Relaxed crystal structures

FeCo2Al4 (I4/mmm), relaxed in r2SCAN:
{"group": "I4/mmm", "cell": {"a": 5.639, "c": 5.732}, "sites": [["Fe", "2a", 0, 0, 0], ["Co", "4c", 0, 0.5, 0], ["Al", "8f", 0.25, 0.25, 0.25]]}
